Relaxed crystal structures

V2SiO6 (C2/m), relaxed in r2SCAN+U:
{"group": "C2/m", "cell": {"a": 9.256, "b": 5.234, "c": 4.921, "beta": 117.59}, "sites": [["V", "4i", 0.2309, 0, 0.6252], ["Si", "2a", 0, 0, 0], ["O", "4i", 0.1531, 0, 0.87], ["O", "8j", 0.1137, 0.226, 0.2845]]}

V2SiO6 (Pnma), relaxed in r2SCAN+U:
{"group": "Pbnm", "cell": {"a": 4.802, "b": 9.009, "c": 8.759}, "sites": [["V", "8d", 0.8803, 0.1414, 0.082], ["Si", "4c", 0.3864, 0.9414, 0.25], ["O", "4c", 0.6932, 0.0231, 0.25], ["O", "4c", 0.4445, 0.7594, 0.25], ["O", "8d", 0.2095, 0.9907, 0.098], ["O", "8d", 0.6084, 0.2503, 0.0561]]}

V2SiO6 (P21/c), relaxed in r2SCAN+U:
{"group": "P2_1/c", "cell": {"a": 8.672, "b": 4.829, "c": 9.044, "beta": 90.8}, "sites": [["V", "4e", 0.0822, 0.8788, 0.1432], ["V", "4e", 0.4319, 0.9132, 0.1409], ["Si", "4e", 0.2482, 0.3992, 0.9449], ["O", "4e", 0.253, 0.7014, 0.0282], ["O", "4e", 0.2517, 0.4527, 0.7638], ["O", "4e", 0.0982, 0.2147, 0.9927], ["O", "4e", 0.4035, 0.2194, 0.9924], ["O", "4e", 0.056, 0.6074, 0.2506], ["O", "4e", 0.4454, 0.5847, 0.2508]]}

V2SiO6 (P21/m), relaxed in r2SCAN+U:
{"group": "P2_1/m", "cell": {"a": 4.807, "b": 8.955, "c": 4.9, "beta": 111.62}, "sites": [["V", "4f", 0.958, 0.0843, 0.263], ["Si", "2e", 0.3178, 0.25, 0.879], ["O", "2e", 0.6832, 0.25, 0.0234], ["O", "2e", 0.1923, 0.25, 0.5144], ["O", "4f", 0.1907, 0.101, 0.9906], ["O", "4f", 0.7539, 0.0509, 0.4692]]}

V2SiO6 (C2/c), relaxed in r2SCAN+U:
{"group": "C2/c", "cell": {"a": 7.603, "b": 7.606, "c": 9.891, "beta": 108.9}, "sites": [["V", "8f", 0.0784, 0.1862, 0.0347], ["Si", "4e", 0, 0.8547, 0.25], ["O", "8f", 0.0488, 0.3274, 0.4274], ["O", "8f", 0.0703, 0.0362, 0.6357], ["O", "8f", 0.1572, 0.2624, 0.8661]]}

V2SiO6 (P21), relaxed in r2SCAN+U:
{"group": "P2_1", "cell": {"a": 5.347, "b": 4.607, "c": 31.452, "beta": 97.4}, "sites": [["V", "2a", 0.1301, 0.5108, 0.0379], ["V", "2a", 0.6342, -0.0056, 0.0385], ["V", "2a", 0.9222, 0.4765, 0.1146], ["V", "2a", 0.4243, 0.9514, 0.119], ["V", "2a", 0.1464, 0.009, 0.1924], ["V", "2a", 0.6384, 0.479, 0.1975], ["V", "2a", 0.9247, 0.9704, 0.2691], ["V", "2a", 0.4465, 0.462, 0.2811], ["Si", "2a", 0.0602, 0.6572, 0.3568], ["Si", "2a", 0.7197, 0.1671, 0.3669], ["Si", "2a", 0.4474, 0.4898, 0.4308], ["Si", "2a", 0.1669, 0.1736, 0.4958], ["O", "2a", 0.913, 0.1921, 0.0167], ["O", "2a", 0.4084, 0.3093, 0.0135], ["O", "2a", 0.8599, 0.6848, 0.0624], ["O", "2a", 0.3567, 0.7902, 0.0613], ["O", "2a", 0.1688, 0.2929, 0.0957], ["O", "2a", 0.6662, 0.1805, 0.0917], ["O", "2a", 0.1292, 0.7932, 0.1395], ["O", "2a", 0.6294, 0.6701, 0.1408], ["O", "2a", 0.9372, 0.2824, 0.1717], ["O", "2a", 0.442, 0.161, 0.172], ["O", "2a", 0.9092, 0.7682, 0.2198], ["O", "2a", 0.3975, 0.6598, 0.2147], ["O", "2a", 0.1988, 0.1701, 0.2504], ["O", "2a", 0.7031, 0.2589, 0.2529], ["O", "2a", 0.1352, 0.742, 0.3093], ["O", "2a", 0.6402, 0.7459, 0.2888], ["O", "2a", 0.4875, 0.2458, 0.3306], ["O", "2a", 0.9709, 0.3221, 0.3527], ["O", "2a", 0.8216, 0.835, 0.3712], ["O", "2a", 0.3017, 0.6896, 0.393], ["O", "2a", 0.6498, 0.2762, 0.4126], ["O", "2a", 0.595, 0.6968, 0.4671], ["O", "2a", 0.2432, 0.2939, 0.4513], ["O", "2a", 0.072, 0.8434, 0.4893]]}

V2SiO6 (P42/mnm), relaxed in r2SCAN+U:
{"group": "P4_2/mnm", "cell": {"a": 4.365, "c": 8.582}, "sites": [["Si", "2a", 0, 0, 0], ["V", "4e", 0, 0, 0.3355], ["O", "4f", 0.2884, 0.2884, 0], ["O", "8j", 0.3075, 0.3075, 0.3446]]}

V2SiO6 (P1), relaxed in r2SCAN+U:
{"group": "P1", "cell": {"a": 4.976, "b": 4.987, "c": 18.076, "alpha": 92.95, "beta": 92.43, "gamma": 119.4}, "sites": [["V", "1a", 0, 0, 0], ["V", "1a", 0.0504, 0.0689, 0.2264], ["V", "1a", 0.2433, 0.5587, 0.7772], ["V", "1a", 0.2936, 0.6505, 0.0059], ["V", "1a", 0.3873, 0.7567, 0.2421], ["V", "1a", 0.6114, 0.2459, 0.8859], ["V", "1a", 0.6852, 0.379, 0.1168], ["V", "1a", 0.9041, 0.8691, 0.7632], ["Si", "1a", 0.1257, 0.4473, 0.3913], ["Si", "1a", 0.1664, 0.1796, 0.6134], ["Si", "1a", 0.5076, 0.8352, 0.6142], ["Si", "1a", 0.7844, 0.7915, 0.3905], ["O", "1a", 0.0284, 0.7105, 0.1796], ["O", "1a", 0.0516, 0.1272, 0.4242], ["O", "1a", 0.1238, 0.4117, 0.3003], ["O", "1a", 0.168, 0.2161, 0.7044], ["O", "1a", 0.2406, 0.4995, 0.5803], ["O", "1a", 0.2665, 0.9234, 0.8245], ["O", "1a", 0.276, 0.274, 0.9453], ["O", "1a", 0.3257, 0.9982, 0.0611], ["O", "1a", 0.352, 0.0247, 0.293], ["O", "1a", 0.3729, 0.3722, 0.1823], ["O", "1a", 0.4237, 0.0927, 0.5914], ["O", "1a", 0.4621, 0.7163, 0.4238], ["O", "1a", 0.5449, 0.8297, 0.7046], ["O", "1a", 0.5791, 0.581, 0.8244], ["O", "1a", 0.6221, 0.9723, 0.9462], ["O", "1a", 0.6591, 0.6625, 0.0554], ["O", "1a", 0.7141, 0.0482, 0.1821], ["O", "1a", 0.7463, 0.7962, 0.3], ["O", "1a", 0.83, 0.9107, 0.5809], ["O", "1a", 0.8682, 0.5341, 0.4133], ["O", "1a", 0.9172, 0.2555, 0.8223], ["O", "1a", 0.9386, 0.6026, 0.7116], ["O", "1a", 0.9752, 0.6269, 0.9454], ["O", "1a", 0.9952, 0.3351, 0.0603]]}

V2SiO6 (Cm), relaxed in r2SCAN+U:
{"group": "Cm", "cell": {"a": 4.982, "b": 8.737, "c": 4.75, "beta": 111.29}, "sites": [["V", "4b", 0, 0.1673, 0], ["Si", "2a", 0.3883, 0, 0.629], ["O", "2a", 0.2315, 0, 0.2567], ["O", "2a", 0.7433, 0, 0.7372], ["O", "4b", 0.279, 0.1533, 0.7552], ["O", "4b", 0.2925, 0.3121, 0.2044]]}

V2SiO6 (C2), relaxed in r2SCAN+U:
{"group": "C2", "cell": {"a": 9.751, "b": 8.866, "c": 5.483, "beta": 110.52}, "sites": [["V", "2a", 0, 0.9, 0], ["V", "2b", 0, 0.0858, 0.5], ["Si", "4c", 0.2946, 0.0954, 0.0032], ["V", "4c", 0.3019, 0.912, 0.511], ["O", "4c", 0.1165, 0.0704, 0.8842], ["O", "4c", 0.1149, 0.9198, 0.3967], ["O", "4c", 0.3548, 0.263, 0.0279], ["O", "4c", 0.3632, 0.7348, 0.5408], ["O", "4c", 0.3606, -0.0009, 0.8111], ["O", "4c", 0.3579, 0.0113, 0.2886]]}

V2SiO6 (P21/c), relaxed in r2SCAN+U:
{"group": "P2_1/c", "cell": {"a": 6.279, "b": 5.021, "c": 14.104, "beta": 104.61}, "sites": [["V", "2a", 0, 0, 0], ["V", "2b", 0.5, 0, 0], ["V", "4e", 0.8162, 0.4906, 0.1181], ["Si", "4e", 0.3619, 0.8885, 0.2091], ["O", "4e", 0.0096, 0.3253, 0.0806], ["O", "4e", 0.5845, 0.3269, 0.0722], ["O", "4e", 0.7838, 0.821, 0.0715], ["O", "4e", 0.2928, 0.9032, 0.0898], ["O", "4e", 0.8486, 0.4647, 0.2475], ["O", "4e", 0.5625, 0.0882, 0.2565]]}

V2SiO6 (P21/c), relaxed in r2SCAN+U:
{"group": "P2_1/c", "cell": {"a": 8.503, "b": 9.339, "c": 5.483, "beta": 101.52}, "sites": [["V", "4e", 0.2539, 0.6044, 0.2446], ["Si", "4e", 0.0181, 0.3282, 0.2052], ["V", "4e", 0.5733, 0.393, 0.1659], ["O", "4e", 0.8175, 0.3121, 0.1177], ["O", "4e", 0.0756, 0.4919, 0.2411], ["O", "4e", 0.0781, 0.2496, 0.4728], ["O", "4e", 0.3761, 0.4663, 0.0735], ["O", "4e", 0.6486, 0.4702, 0.4324], ["O", "4e", 0.5522, 0.2203, 0.2587]]}
